Relaxed structures from a DFT study of a Ge dangling bond (backed by three Ge) near the interface of Al2O3 on Ge(001)

They can include metastable forms and reference structures, such as a clean host or a free molecule. Learned potentials proposed many of the starting structures, and made any amorphous part.

A reaction's end (Al52Ge96H5O90, net moment 1 μB), relaxed in r2SCAN:
243
Lattice="11.3521 0 0 0 11.3521 0 0.9681 0.4424 29.8057" pbc="T T T"
O 8.523 8.775 0.095
Ge 5.033 10.57 0.435
Ge 2.082 1.966 0.521
Ge 4.412 4.235 0.475
Ge 7.504 1.419 0.703
Ge 10.607 4.873 0.728
Ge 1.084 6.539 0.81
Ge 7.474 7.458 0.829
Ge 9.892 9.722 0.876
Ge 3.37 0.321 1.896
Ge 5.993 2.938 1.913
Ge 0.314 3.033 1.915
Ge 3.093 5.74 1.95
Ge 5.844 8.797 1.989
Ge 8.863 5.858 2.094
Ge 0.256 8.474 2.066
Ge 8.791 0.062 2.21
Ge 1.776 10.117 3.217
Ge 4.485 7.246 3.335
Ge 10.31 1.551 3.391
Ge 7.361 4.408 3.367
Ge 4.662 1.591 3.501
Ge 1.78 4.303 3.461
Ge 10.208 7.228 3.619
Ge 7.355 9.992 3.551
Ge 0.387 0.128 4.778
Ge 8.826 2.971 4.78
Ge 5.953 5.845 4.781
Ge 3.103 8.676 4.762
Ge 6.008 0.125 4.915
Ge 3.183 2.939 4.902
Ge 0.337 5.74 4.868
Ge 8.791 8.635 4.978
Ge 1.722 7.233 6.238
Ge 4.546 10.038 6.241
Ge 1.763 1.507 6.286
Ge 7.449 1.558 6.276
Ge 10.246 4.345 6.256
Ge 4.58 4.417 6.256
Ge 7.367 7.183 6.308
Ge 10.277 10.095 6.251
Ge 8.868 0.141 7.694
Ge 0.311 2.934 7.675
Ge 6.003 2.982 7.665
Ge 3.152 5.821 7.667
Ge 8.831 5.76 7.673
Ge 0.299 8.633 7.665
Ge 5.957 8.633 7.683
Ge 3.174 11.44 7.689
Ge 4.599 1.529 9.09
Ge 10.276 1.536 9.131
Ge 1.734 4.376 9.09
Ge 7.432 4.357 9.102
Ge 4.559 7.215 9.105
Ge 10.233 7.196 9.096
Ge 1.739 10.031 9.07
Ge 7.41 10.052 9.085
Ge 3.148 2.924 10.501
Ge 8.822 2.934 10.53
Ge 6.021 5.802 10.476
Ge 11.665 5.787 10.53
Ge 3.12 8.619 10.495
Ge 8.802 8.607 10.51
Ge 0.375 11.461 10.494
Ge 6.033 11.489 10.533
Ge 10.284 10.045 11.84
Ge 4.631 4.334 11.85
Ge 10.236 4.341 11.938
Ge 4.532 10.059 11.864
Ge 1.758 1.499 11.983
Ge 7.467 1.517 12.02
Ge 1.723 7.234 11.96
Ge 7.374 7.196 11.971
Ge 3.228 5.758 13.225
Ge 5.895 8.673 13.308
Ge 11.616 8.686 13.347
Ge 8.982 11.414 13.346
Ge 5.982 2.949 13.372
Ge 11.61 2.871 13.373
Ge 8.799 5.725 13.357
Ge 3.164 11.383 13.399
Ge 1.821 4.309 14.579
Ge 7.393 10.082 14.626
Ge 4.515 7.18 14.739
Ge 10.191 7.244 14.694
Ge 7.459 4.251 14.863
Ge 1.656 10.064 14.878
Ge 10.317 1.453 14.979
Ge 4.443 0.987 15.275
Ge 11.78 5.831 15.839
Ge 6.727 0.608 16.02
Ge 6.285 6.034 16.004
Ge 8.573 8.534 16.049
Ge 2.994 2.739 16.065
Ge 8.412 2.406 16.189
Ge 2.784 8.292 16.152
H 3.863 11.338 16.333
Ge 0.63 0.354 16.558
O 7.499 7.186 16.697
O 1.482 7.025 16.831
H 11.081 5.096 16.996
O 1.652 1.912 17.076
O 9.091 9.48 17.392
O 6.19 3.312 17.502
O 3.529 9.064 17.489
H 6.457 11.575 17.469
O 3.383 3.628 17.564
O 5.637 5.939 17.691
O 8.745 2.471 17.949
O 6.428 9.131 18.145
O 11.66 10.98 18.081
Al 4.968 4.304 18.209
Al 1.778 3.19 18.581
Al 0.98 6.751 18.619
Al 6.55 7.356 18.566
Al 4.75 9.176 18.689
O 1.725 5.125 18.837
Al 6.989 2.493 18.887
O 11.389 3.093 19.004
Al 8.327 9.352 18.998
O 5.751 1.307 19.194
O 1.248 8.326 19.198
O 10.733 6.198 19.344
O 8.102 7.565 19.395
Al 11.67 9.772 19.404
Al 9.854 2.225 19.541
O 5.036 7.699 19.608
O 4.44 4.714 19.809
O 10.036 9.15 19.848
O 4.423 10.416 19.9
O 7.648 10.608 20.049
O 8.166 1.774 20.132
O 6.889 3.831 20.096
Al 11.134 4.578 20.097
O 2.497 3.014 20.208
Al 5.992 11.324 20.197
Al 9.757 7.422 20.345
Al 2.744 4.907 20.35
O 10.28 0.683 20.565
O 9.699 3.731 20.668
O 1.348 10.692 20.692
O 2.969 6.546 21.109
Al 3.085 10.491 21.084
Al 5.641 4.433 21.19
Al 8.535 0.337 21.287
O 1.054 4.942 21.295
Al 4.524 7.522 21.304
Al 8.132 3.208 21.359
Al 11.622 0.437 21.658
O 5.624 6.137 21.707
O 11.154 7.352 21.732
O 8.749 6.985 21.834
Al 2.695 2.411 21.879
Al 1.39 6.585 21.943
O 3.414 0.67 22.019
O 3.495 9.006 22.006
O 6.194 11.517 21.974
O 4.503 3.354 22.074
O 6.217 8.503 22.14
O 0.944 1.907 22.314
Al 7.049 6.957 22.322
O 8.576 1.762 22.447
O 7.236 4.284 22.461
O 8.477 10.379 22.657
Al 4.87 0.618 23.068
Al 10.014 7.109 23.071
Al 6.736 9.897 23.091
O 11.249 10.896 23.157
O 2.531 3.264 23.511
O 1.708 6.685 23.606
Al 4.252 3.497 23.83
Al 3.833 9.088 23.764
O 5.084 10.399 23.882
Al 0.848 2.698 24.041
O 7.364 6.472 24.005
Al 9.718 10.278 23.966
Al 8.781 1.88 24.151
Al 7.092 4.603 24.178
O 9.977 8.478 24.177
O 4.8 1.861 24.308
O 10.354 5.801 24.256
O 10.243 2.891 24.384
O 4.415 7.622 24.394
O 5.269 4.796 24.561
O 2.559 10.024 24.644
Al 1.019 10.918 24.561
O 7.332 2.765 24.657
Al 12.1 5.926 24.742
O 7.128 9.169 24.84
O 8.992 11.64 24.954
O 1.281 1.24 25.05
O 0.817 4.234 25.191
Al 9.916 4.383 25.393
Al 4.894 6.372 25.447
Al 7.626 7.522 25.39
O 11.19 10.081 25.591
O 8.144 4.719 25.73
Al 10.706 8.272 25.947
Al 5.147 1.508 26.05
O 6.552 0.421 26.187
O 12.007 6.989 26.157
Al 6.405 10.018 26.277
O 3.706 0.587 26.441
Al 7.279 3.253 26.401
O 9.031 7.674 26.422
Al 3.234 10.151 26.364
O 6.325 6.929 26.489
O 2.754 3.096 26.625
Al 2.106 1.443 26.735
O 3.774 5.889 26.73
Al 8.38 11.731 26.713
O 5.594 3.026 26.849
Al 0.907 3.834 26.967
O 2.759 8.508 26.967
O 4.871 9.623 26.98
O 8.442 2.167 27.072
O 10.437 4.03 27.057
O 1.688 10.974 27.229
Al 2.148 6.827 27.273
O 7.908 10.005 27.323
Al 11.256 10.588 27.433
O 9.985 0.413 27.541
O 11.947 2.167 27.515
Al 3.502 4.324 27.579
O 10.706 8.925 27.671
Al 10.136 2.278 27.794
O 1.792 5.075 27.865
Al 8.97 8.706 27.947
Al 6.39 6.848 28.289
Al 3.877 8.626 28.44
O 6.267 5.205 28.884
O 7.996 7.492 28.905
H 5.558 10.526 28.887
O 2.633 1.364 28.997
O 2.542 7.332 28.976
Al 2.13 11.053 28.994
O 5.237 7.797 29.096
H 10.989 5.042 29.162
O 11.762 10.824 29.309
O 3.975 3.771 29.364
O 9.686 2.57 29.497
O 3.283 9.926 29.47
O 7.341 0.737 29.699

A reaction's end (Al52Ge96H5O90, net moment 1 μB), relaxed in r2SCAN:
243
Lattice="11.3521 0 0 0 11.3521 0 0.9681 0.4424 29.8057" pbc="T T T"
O 8.541 8.759 0.089
Ge 2.083 1.977 0.513
Ge 4.404 4.233 0.492
Ge 5.024 10.593 0.457
Ge 7.5 1.425 0.714
Ge 10.591 4.892 0.742
Ge 1.076 6.55 0.818
Ge 7.465 7.468 0.853
Ge 9.9 9.732 0.877
Ge 3.355 0.343 1.913
Ge 5.985 2.944 1.934
Ge 0.298 3.038 1.909
Ge 3.079 5.747 1.964
Ge 5.833 8.816 2.003
Ge 8.848 5.87 2.115
Ge 0.248 8.485 2.083
Ge 8.781 0.066 2.219
Ge 1.755 10.142 3.237
Ge 4.464 7.267 3.347
Ge 10.29 1.57 3.4
Ge 7.338 4.43 3.388
Ge 4.639 1.612 3.526
Ge 1.751 4.314 3.47
Ge 10.187 7.249 3.636
Ge 7.334 10.013 3.571
Ge 0.358 0.15 4.795
Ge 8.798 2.987 4.791
Ge 5.924 5.868 4.8
Ge 3.075 8.694 4.774
Ge 5.977 0.143 4.939
Ge 3.152 2.962 4.923
Ge 0.309 5.758 4.886
Ge 8.766 8.656 5
Ge 1.724 1.535 6.311
Ge 7.416 1.589 6.293
Ge 4.545 4.447 6.277
Ge 10.206 4.372 6.276
Ge 7.328 7.214 6.332
Ge 1.69 7.261 6.254
Ge 4.501 10.06 6.267
Ge 10.246 10.125 6.274
Ge 8.827 0.17 7.712
Ge 0.267 2.962 7.703
Ge 5.96 3.008 7.683
Ge 3.113 5.85 7.687
Ge 8.782 5.787 7.699
Ge 0.261 8.657 7.685
Ge 5.914 8.666 7.714
Ge 3.119 11.462 7.722
Ge 4.555 1.555 9.109
Ge 1.696 4.408 9.112
Ge 7.368 4.395 9.13
Ge 4.507 7.248 9.136
Ge 10.184 7.232 9.117
Ge 1.667 10.066 9.118
Ge 7.364 10.099 9.111
Ge 10.219 1.571 9.159
Ge 3.091 2.93 10.516
Ge 5.948 5.832 10.517
Ge 11.616 5.819 10.543
Ge 8.736 8.638 10.526
Ge 3.075 8.665 10.531
Ge 5.985 0.181 10.569
Ge 8.757 2.966 10.551
Ge 11.629 11.487 10.552
Ge 4.554 4.35 11.875
Ge 10.181 4.371 11.941
Ge 4.496 10.101 11.911
Ge 10.137 10.099 11.914
Ge 1.704 1.518 12.015
Ge 1.655 7.283 11.973
Ge 7.305 7.253 11.996
Ge 7.392 1.593 12.067
Ge 3.122 5.759 13.224
Ge 8.746 5.777 13.339
Ge 11.526 2.876 13.378
Ge 5.93 3.043 13.45
Ge 5.839 8.719 13.378
Ge 11.553 8.758 13.357
Ge 3.174 11.464 13.454
Ge 8.799 11.454 13.461
Ge 1.671 4.358 14.59
Ge 4.446 7.154 14.712
Ge 10.107 7.298 14.684
Ge 4.658 1.498 14.93
Ge 7.482 4.346 14.915
Ge 1.646 10.109 14.873
Ge 7.167 10.207 14.853
Ge 10.271 1.447 15.01
Ge 11.611 5.841 15.866
Ge 2.926 2.816 16.005
Ge 6.249 6.133 16.038
Ge 2.662 8.221 16.048
Ge 8.524 8.636 16.022
Ge 8.407 2.431 16.206
Ge 6.502 0.755 16.47
Ge 0.633 0.342 16.568
O 1.349 7.015 16.844
O 7.324 7.431 16.77
H 10.927 5.093 17.021
O 1.65 1.928 17.06
H 3.523 11.351 17.317
O 3.441 8.976 17.378
O 9.162 9.537 17.361
O 3.36 3.656 17.533
O 6.112 3.312 17.581
O 5.627 6.007 17.728
H 3.788 0.537 17.755
O 8.795 2.621 17.959
O 11.799 10.902 18.093
Al 4.918 4.388 18.177
O 6.322 0.835 18.342
O 6.187 9.398 18.339
Al 1.788 3.177 18.573
Al 1.033 6.732 18.637
Al 6.563 7.578 18.58
Al 4.468 9.092 18.709
Al 7.105 2.503 18.805
O 1.74 5.105 18.857
O 11.409 3.08 19.027
Al 8.755 9.359 19.039
O 1.47 8.261 19.272
O 10.783 6.185 19.373
O 8.172 7.677 19.364
Al 11.9 9.723 19.42
Al 9.879 2.199 19.571
O 5.001 7.691 19.628
Al 6.176 10.903 19.635
O 4.41 4.699 19.794
O 4.33 10.479 19.779
O 10.297 9.051 19.864
O 7.894 10.517 19.975
O 8.161 1.756 20.084
O 6.817 3.694 20.13
Al 11.15 4.545 20.112
O 2.516 2.98 20.207
Al 2.73 4.875 20.372
Al 9.852 7.366 20.397
O 10.297 0.716 20.559
O 9.688 3.726 20.669
O 1.404 10.687 20.728
Al 5.582 4.393 21.144
Al 3.144 10.52 21.088
O 2.995 6.492 21.162
Al 8.231 0.353 21.309
O 1.062 4.903 21.321
Al 4.549 7.475 21.337
O 6.251 0.362 21.392
Al 8.124 3.202 21.358
Al 11.609 0.428 21.641
O 5.609 6.061 21.692
O 8.8 6.91 21.816
O 11.195 7.314 21.796
Al 2.713 2.368 21.886
O 3.487 0.682 21.976
Al 1.425 6.535 21.993
O 3.566 9.004 21.967
O 4.534 3.296 22.054
O 6.306 8.341 22.142
O 0.977 1.869 22.331
Al 7.103 6.747 22.304
O 8.481 1.758 22.448
O 7.335 4.384 22.449
Al 5.111 0.677 22.75
O 8.375 10.369 22.705
Al 10.018 7.075 23.106
O 11.259 10.87 23.144
Al 6.825 9.605 23.226
O 2.586 3.216 23.525
O 1.775 6.62 23.647
O 5.267 10.438 23.592
Al 3.936 9.155 23.711
Al 4.314 3.435 23.82
Al 9.729 10.272 23.935
Al 0.889 2.669 24.049
O 7.43 6.44 24.024
Al 8.813 1.863 24.139
O 4.951 1.789 24.164
Al 7.135 4.581 24.191
O 9.955 8.474 24.18
O 10.38 5.783 24.282
O 10.269 2.871 24.353
O 4.494 7.685 24.384
O 5.296 4.788 24.527
Al 1.066 10.899 24.536
O 7.385 2.772 24.644
O 2.654 10.049 24.603
Al 12.128 5.895 24.769
O 7.129 9.06 24.936
O 9.05 11.625 24.939
O 1.301 1.215 25.06
O 0.831 4.199 25.194
Al 9.949 4.346 25.397
Al 4.897 6.375 25.424
Al 7.674 7.415 25.46
O 11.274 10.039 25.585
O 8.177 4.707 25.753
Al 5.222 1.442 25.933
Al 10.735 8.266 25.96
O 6.615 11.704 26.144
O 12.022 6.978 26.161
O 3.753 0.584 26.368
Al 7.314 3.226 26.402
Al 6.464 9.968 26.367
Al 3.268 10.145 26.357
O 6.334 6.862 26.507
O 9.081 7.638 26.465
O 2.768 3.097 26.63
Al 2.159 1.431 26.743
O 3.764 5.887 26.695
Al 8.432 11.701 26.699
O 5.63 2.954 26.766
Al 0.929 3.806 26.977
O 2.779 8.504 26.958
O 4.894 9.616 26.983
O 8.479 2.132 27.051
O 10.461 3.992 27.057
O 1.749 10.966 27.236
Al 2.154 6.83 27.273
O 7.969 9.986 27.359
Al 11.316 10.574 27.429
O 11.982 2.141 27.531
O 10.034 11.742 27.519
Al 3.486 4.341 27.585
O 10.752 8.919 27.677
Al 10.168 2.247 27.801
O 1.79 5.076 27.859
Al 9.025 8.683 27.997
Al 6.403 6.817 28.311
Al 3.877 8.61 28.451
O 6.272 5.177 28.895
O 8.003 7.479 28.923
H 5.549 10.546 28.91
O 2.687 1.355 28.981
O 2.54 7.329 28.975
Al 2.163 11.05 29.012
O 5.242 7.779 29.084
H 10.98 5.074 29.17
O 3.975 3.785 29.349
O 11.79 10.825 29.31
O 9.687 2.549 29.49
O 3.301 9.908 29.484
O 7.333 0.752 29.703

A reaction's end (Al52Ge96H5O90, net moment 1 μB), relaxed in r2SCAN:
243
Lattice="11.3521 0 0 0 11.3521 0 0.9681 0.4424 29.8057" pbc="T T T"
O 8.53 8.778 0.082
Ge 5.046 10.592 0.432
Ge 2.087 1.978 0.504
Ge 4.416 4.245 0.471
Ge 7.503 1.433 0.703
Ge 10.605 4.89 0.732
Ge 1.084 6.552 0.814
Ge 7.476 7.47 0.84
Ge 9.893 9.733 0.88
Ge 3.366 0.335 1.88
Ge 5.989 2.949 1.914
Ge 0.31 3.035 1.896
Ge 3.093 5.75 1.948
Ge 5.844 8.815 1.985
Ge 8.86 5.868 2.097
Ge 0.254 8.487 2.072
Ge 8.787 0.075 2.209
Ge 1.776 10.138 3.215
Ge 4.482 7.264 3.33
Ge 10.308 1.568 3.385
Ge 1.771 4.31 3.45
Ge 7.354 4.423 3.365
Ge 4.65 1.605 3.496
Ge 10.202 7.243 3.621
Ge 7.348 10.008 3.552
Ge 0.38 0.142 4.771
Ge 8.814 2.98 4.768
Ge 5.945 5.86 4.775
Ge 3.092 8.686 4.751
Ge 5.994 0.14 4.912
Ge 3.172 2.954 4.897
Ge 0.33 5.752 4.863
Ge 8.784 8.652 4.979
Ge 4.569 4.435 6.249
Ge 10.23 4.36 6.246
Ge 1.716 7.25 6.23
Ge 4.53 10.052 6.236
Ge 10.271 10.116 6.247
Ge 1.749 1.524 6.285
Ge 7.438 1.576 6.268
Ge 7.355 7.201 6.305
Ge 0.283 8.642 7.65
Ge 8.85 0.154 7.683
Ge 0.293 2.953 7.67
Ge 5.982 2.992 7.651
Ge 3.135 5.831 7.656
Ge 8.815 5.774 7.669
Ge 5.942 8.653 7.68
Ge 3.155 11.452 7.689
Ge 4.583 1.547 9.085
Ge 10.25 1.556 9.121
Ge 1.72 4.395 9.085
Ge 7.404 4.372 9.091
Ge 4.539 7.232 9.094
Ge 10.223 7.211 9.088
Ge 1.709 10.044 9.066
Ge 7.4 10.07 9.084
Ge 3.11 2.921 10.49
Ge 8.795 2.95 10.519
Ge 5.99 5.817 10.466
Ge 11.646 5.799 10.523
Ge 3.095 8.631 10.488
Ge 8.779 8.606 10.5
Ge 6.011 11.502 10.524
Ge 11.686 11.475 10.487
Ge 4.577 4.368 11.824
Ge 10.241 10.06 11.839
Ge 10.212 4.356 11.926
Ge 4.509 10.075 11.855
Ge 1.715 1.506 11.983
Ge 7.432 1.548 12.008
Ge 7.353 7.201 11.963
Ge 1.697 7.252 11.96
Ge 3.172 5.753 13.236
Ge 5.947 3.025 13.34
Ge 5.852 8.656 13.28
Ge 11.608 8.727 13.345
Ge 8.919 11.416 13.349
Ge 11.544 2.859 13.366
Ge 8.787 5.737 13.351
Ge 3.154 11.414 13.39
Ge 1.727 4.315 14.583
Ge 7.319 10.073 14.614
Ge 4.489 7.175 14.732
Ge 10.164 7.279 14.685
Ge 4.647 1.486 14.758
Ge 7.479 4.243 14.863
Ge 1.687 10.076 14.895
Ge 10.284 1.419 14.996
Ge 11.705 5.841 15.847
Ge 6.528 0.566 15.975
Ge 2.963 2.747 16.008
Ge 6.27 6.033 15.972
Ge 8.534 8.554 16.029
Ge 8.344 2.309 16.187
Ge 2.76 8.271 16.153
Ge 0.622 0.306 16.562
O 7.446 7.214 16.707
O 1.439 7.002 16.857
H 11.003 5.112 17.007
O 1.719 1.832 17.086
O 9.069 9.484 17.386
H 6.12 11.424 17.351
O 3.361 3.612 17.542
O 3.51 9.105 17.472
O 6.069 3.185 17.606
O 5.644 5.907 17.683
O 8.711 2.466 17.965
O 11.672 10.947 18.106
Al 4.919 4.325 18.192
O 6.418 9.147 18.202
Al 6.558 7.349 18.541
Al 1.778 3.145 18.56
Al 0.975 6.718 18.622
Al 4.72 9.143 18.674
H 4.957 1.383 18.878
Al 7.07 2.562 18.909
O 1.707 5.078 18.854
O 11.391 3.04 18.997
Al 8.361 9.322 18.999
O 1.271 8.28 19.239
O 5.777 1.294 19.369
O 10.732 6.161 19.357
O 8.105 7.544 19.392
Al 11.691 9.73 19.408
Al 9.855 2.19 19.548
O 5.01 7.673 19.593
O 4.444 4.687 19.816
O 10.053 9.111 19.845
O 4.423 10.423 19.883
O 6.924 3.851 20.118
Al 11.153 4.538 20.086
O 7.692 10.587 20.062
O 8.134 1.747 20.153
O 2.523 2.954 20.187
Al 6.036 11.148 20.284
Al 2.742 4.863 20.354
Al 9.763 7.386 20.351
O 10.273 0.67 20.584
O 9.71 3.692 20.663
O 1.353 10.672 20.701
O 2.963 6.505 21.108
Al 3.08 10.47 21.1
Al 5.655 4.436 21.205
Al 8.554 0.326 21.33
O 1.063 4.886 21.305
Al 4.5 7.487 21.291
Al 8.152 3.203 21.394
Al 11.628 0.421 21.666
O 5.631 6.142 21.706
O 11.156 7.312 21.735
O 8.753 6.967 21.835
Al 2.697 2.392 21.885
Al 1.387 6.54 21.946
O 3.437 0.652 22.013
O 3.513 8.986 21.997
O 6.218 11.499 21.999
O 4.516 3.344 22.072
O 6.254 8.523 22.126
O 0.955 1.892 22.312
Al 7.055 6.966 22.326
O 8.591 1.759 22.466
O 7.236 4.279 22.472
O 8.495 10.373 22.684
Al 4.879 0.597 23.089
Al 10.014 7.095 23.079
Al 6.763 9.87 23.146
O 11.264 10.89 23.165
O 2.545 3.247 23.507
O 1.722 6.662 23.602
Al 4.264 3.485 23.836
Al 3.838 9.07 23.77
O 5.092 10.377 23.884
O 7.374 6.472 24.005
Al 9.746 10.271 23.999
Al 0.859 2.693 24.054
Al 8.793 1.875 24.176
Al 7.097 4.602 24.19
O 9.987 8.465 24.18
O 4.816 1.849 24.309
O 10.362 5.789 24.256
O 10.255 2.888 24.385
O 4.433 7.599 24.368
O 5.275 4.79 24.559
O 2.569 10.018 24.638
Al 1.031 10.918 24.577
O 7.344 2.768 24.66
Al 12.109 5.919 24.747
O 7.14 9.155 24.86
O 9.001 11.635 24.967
O 1.296 1.239 25.058
O 0.833 4.228 25.188
Al 9.921 4.379 25.397
Al 7.639 7.503 25.407
Al 4.898 6.366 25.452
O 11.183 10.082 25.585
O 8.15 4.724 25.733
Al 10.712 8.266 25.957
Al 5.163 1.499 26.061
O 6.565 0.409 26.189
O 12.012 6.988 26.151
Al 6.422 10.008 26.306
O 3.717 0.584 26.437
Al 7.291 3.254 26.41
O 9.043 7.669 26.435
Al 3.243 10.15 26.37
O 6.33 6.918 26.489
O 2.764 3.102 26.626
O 3.77 5.892 26.724
Al 8.391 11.726 26.73
Al 2.124 1.447 26.764
O 5.612 3.015 26.846
Al 0.911 3.835 26.968
O 2.765 8.505 26.955
O 4.878 9.612 26.969
O 8.461 2.167 27.057
O 10.445 4.033 27.053
O 1.694 10.971 27.223
Al 2.147 6.831 27.276
O 7.926 10 27.334
Al 11.266 10.588 27.448
O 9.995 0.413 27.55
O 11.951 2.17 27.515
Al 3.492 4.337 27.589
O 10.724 8.922 27.67
Al 10.145 2.28 27.802
O 1.787 5.082 27.859
Al 8.989 8.704 27.972
Al 6.402 6.843 28.296
Al 3.878 8.617 28.44
O 6.277 5.198 28.873
O 8.002 7.491 28.911
H 5.566 10.537 28.89
O 2.646 1.37 28.966
O 2.541 7.338 28.973
Al 2.14 11.057 28.998
O 5.241 7.792 29.085
H 10.991 5.079 29.161
O 3.979 3.789 29.343
O 11.772 10.829 29.308
O 9.685 2.585 29.492
O 3.295 9.929 29.452
O 7.352 0.754 29.672
